Relaxed point defects in Zr6C3O2 (C2/m)

Each is one defect in a periodic cell, named by the atoms that it adds and removes. Nearby atoms may have rearranged, and its site needn't be the most stable one. Unless it was free, the lattice is the bulk crystal's, which may come from another functional.

One interstitial H atom (C18HO12Zr36), relaxed in PBEsol with the lattice free:
67
Lattice="0 9.7988 0 6.6151 -4.8994 5.312 3.7783 0 -10.6277" pbc="T T T"
Zr 4.701 1.678 -9.373
Zr 4.773 4.898 -9.406
Zr 4.701 8.119 -9.373
O 5.667 3.271 -7.995
O 5.667 6.526 -7.995
Zr 6.633 -1.678 -6.618
Zr 3.73 -0.001 -6.577
Zr 6.633 1.676 -6.618
Zr 3.803 3.217 -6.617
Zr 6.571 4.898 -6.589
Zr 3.803 6.58 -6.617
C 7.56 -0.001 -5.338
C 4.724 1.634 -5.336
C 7.558 3.263 -5.338
C 4.723 4.898 -5.338
C 7.558 6.534 -5.338
C 4.724 8.163 -5.336
Zr 8.482 -1.683 -4.061
Zr 5.718 -0.001 -4.091
Zr 2.814 1.68 -4.054
Zr 8.482 1.681 -4.061
Zr 5.651 3.22 -4.061
Zr 2.888 4.898 -4.094
Zr 8.55 4.898 -4.093
Zr 5.651 6.576 -4.061
Zr 2.814 8.116 -4.054
O 9.446 -3.279 -2.682
O 6.616 -1.626 -2.68
O 0.951 1.626 -2.676
O 6.616 1.624 -2.68
O 3.786 3.277 -2.677
O 9.446 3.277 -2.682
O 3.786 6.52 -2.677
O 0.951 8.17 -2.676
Zr 7.581 -3.223 -1.298
Zr 4.75 -1.683 -1.298
Zr 1.845 -0.001 -1.265
Zr 7.515 -0.001 -1.268
Zr 4.75 1.681 -1.298
Zr 1.917 3.219 -1.298
Zr 7.581 3.22 -1.298
Zr 4.682 4.898 -1.266
Zr 1.917 6.577 -1.298
C 5.674 -3.265 -0.021
C 8.509 -1.636 -0.023
C 5.673 -0.001 -0.021
C 2.836 1.629 -0.023
C 8.509 1.634 -0.023
C 5.674 3.263 -0.021
C 2.835 4.898 -0.024
C 8.51 4.898 -0.021
C 2.836 8.167 -0.023
Zr 3.833 -0.001 1.22
Zr 6.662 4.898 1.23
Zr 6.599 -1.678 1.259
Zr 6.599 1.676 1.259
Zr 3.763 3.223 1.264
Zr 3.763 6.574 1.264
O 4.727 -1.613 2.634
O 4.727 1.611 2.634
H 4.727 4.898 2.634
Zr 5.691 -3.225 4.005
Zr 5.621 -0.001 4.049
Zr 5.691 3.223 4.005
C 6.619 -1.632 5.292
C 6.619 1.629 5.292
C 6.62 4.898 5.292
